Relaxed surfaces of YGaH2 (Cmcm)

Miller indices refer to the conventional cell with roughly a = 3.9 Å, b = 11.7 Å, c = 4.1 Å. A slab's termination, or an adsorbate's site, needn't be the most stable one. Unless it was free, the lattice is the bulk crystal's, which may come from another functional.

A (130) slab (8 Ga, 16 H and 8 Y atoms), relaxed in r2SCAN+rVV10:
32
Lattice="4.0295 0 0 0 8.4125 0 0 0 25.5596" pbc="T T F"
H 3.022 0.883 7.592
H 1.007 3.593 7.922
Ga 1.007 6.685 7.853
Y 1.007 1.531 8.636
Ga 3.022 7.807 8.683
Y 3.022 4.605 8.789
H 3.022 2.355 9.296
H 1.007 5.586 9.293
H 3.022 6.192 10.376
H 1.007 0.808 10.691
Ga 1.007 3.786 10.887
Y 1.007 7.001 11.229
Y 3.022 1.641 11.542
Ga 3.022 4.849 11.897
H 3.022 7.809 11.998
H 1.007 2.491 12.294
H 3.022 3.217 13.266
H 1.007 6.312 13.562
Ga 1.007 0.86 13.662
Y 1.007 4.068 14.017
Y 3.022 7.12 14.33
Ga 3.022 1.922 14.672
H 3.022 4.9 14.869
H 1.007 7.929 15.183
H 3.022 0.123 16.267
H 1.007 3.353 16.263
Y 1.007 1.104 16.771
Y 3.022 4.177 16.924
Ga 1.007 6.314 16.877
H 3.022 2.115 17.637
Ga 3.022 7.436 17.707
H 1.007 4.826 17.967

A (100) slab (12 Ga, 24 H and 12 Y atoms), relaxed in r2SCAN+rVV10:
48
Lattice="4.0295 0 0 0 11.7903 0 0 0 25.3024" pbc="T T F"
H 1.007 0.605 7.026
H 3.022 11.185 7.026
Ga 3.022 5.191 7.551
Ga 1.007 6.599 7.551
Y 3.022 1.589 7.739
Y 1.007 10.201 7.739
H 1.007 2.72 7.774
H 3.022 9.071 7.774
Y 1.007 4.02 9.536
H 3.022 5.185 9.484
H 1.007 6.605 9.484
Y 3.022 7.771 9.536
H 3.022 2.856 9.628
H 1.007 8.934 9.628
Ga 1.007 0.726 9.723
Ga 3.022 11.065 9.723
H 1.007 0.637 11.524
H 3.022 11.153 11.524
H 1.007 2.943 11.63
Ga 3.022 5.182 11.566
Ga 1.007 6.608 11.566
H 3.022 8.848 11.63
Y 3.022 1.822 11.722
Y 1.007 9.968 11.722
Y 1.007 4.073 13.58
Y 3.022 7.718 13.58
Ga 1.007 0.713 13.737
H 3.022 2.953 13.672
H 1.007 8.838 13.672
Ga 3.022 11.077 13.737
H 3.022 5.258 13.779
H 1.007 6.532 13.779
Ga 3.022 5.169 15.579
Ga 1.007 6.621 15.579
H 1.007 3.039 15.674
H 3.022 8.751 15.674
H 1.007 0.71 15.819
Y 3.022 1.876 15.766
Y 1.007 9.915 15.766
H 3.022 11.08 15.819
H 3.022 3.176 17.528
H 1.007 8.615 17.528
Y 1.007 4.306 17.563
Y 3.022 7.485 17.563
Ga 1.007 0.704 17.752
Ga 3.022 11.086 17.752
H 3.022 5.29 18.276
H 1.007 6.501 18.276

A (110) slab (6 Ga, 12 H and 6 Y atoms), relaxed in r2SCAN+rVV10 with the first 8 atoms held:
24
Lattice="4.0295 0 0 0 6.2253 0 0 0 25.9526" pbc="T T F"
Ga 1.007 4.896 11.439
Ga 3.022 0.043 11.904
H 1.007 2.146 12.618
Y 3.022 3.231 12.986
H 1.007 4.306 13.351
H 3.022 5.574 13.781
Y 1.007 0.423 14.146
H 3.022 1.507 14.514
Ga 1.007 0.102 7.575
Ga 3.022 1.445 7.873
H 1.007 3.511 9.057
Y 3.022 4.599 9.235
H 1.007 5.711 9.358
H 3.022 0.693 9.631
Y 1.007 1.724 10.325
H 3.022 2.793 10.669
Ga 1.007 3.58 15.185
Ga 3.022 4.962 15.645
H 1.007 0.826 16.516
Y 3.022 1.999 16.828
H 1.007 2.851 17.696
Y 1.007 5.117 17.785
H 3.022 4.028 18.202
H 3.022 0.26 18.302

A (111) slab (8 Ga, 16 H and 8 Y atoms), relaxed in r2SCAN+rVV10:
32
Lattice="5.6784 0 0 1.4095 6.0636 0 0 0 26.34" pbc="T T F"
Ga 0.693 1.401 8.111
H 1.819 2.954 8.106
H 5.149 5.995 8.204
Y 3.683 2.182 8.946
Ga 3.677 5.58 9.058
Y 6.565 4.568 9.375
H 5.347 0.872 9.678
H 2.166 3.009 10.448
H 5.135 3.062 10.357
H 2.055 5.302 11.07
Ga 3.552 0.495 11.218
Y 0.72 1.585 11.552
Y 3.573 3.847 12.046
Ga 6.409 4.866 12.296
H 2.287 0.148 12.427
H 2.174 2.377 13.179
H 4.954 2.357 13.161
H 4.841 4.586 13.913
Ga 2.128 5.932 14.044
Y 3.556 0.888 14.294
Y 6.408 3.149 14.788
Ga 3.576 4.239 15.122
H 6.483 5.496 15.27
H 4.962 1.726 15.892
H 1.994 1.673 15.983
H 1.781 3.863 16.662
Y 0.563 0.167 16.965
Ga 4.86 5.218 17.282
Y 3.446 2.553 17.394
H 3.389 4.802 18.136
H 5.309 1.78 18.234
Ga 6.436 3.333 18.229
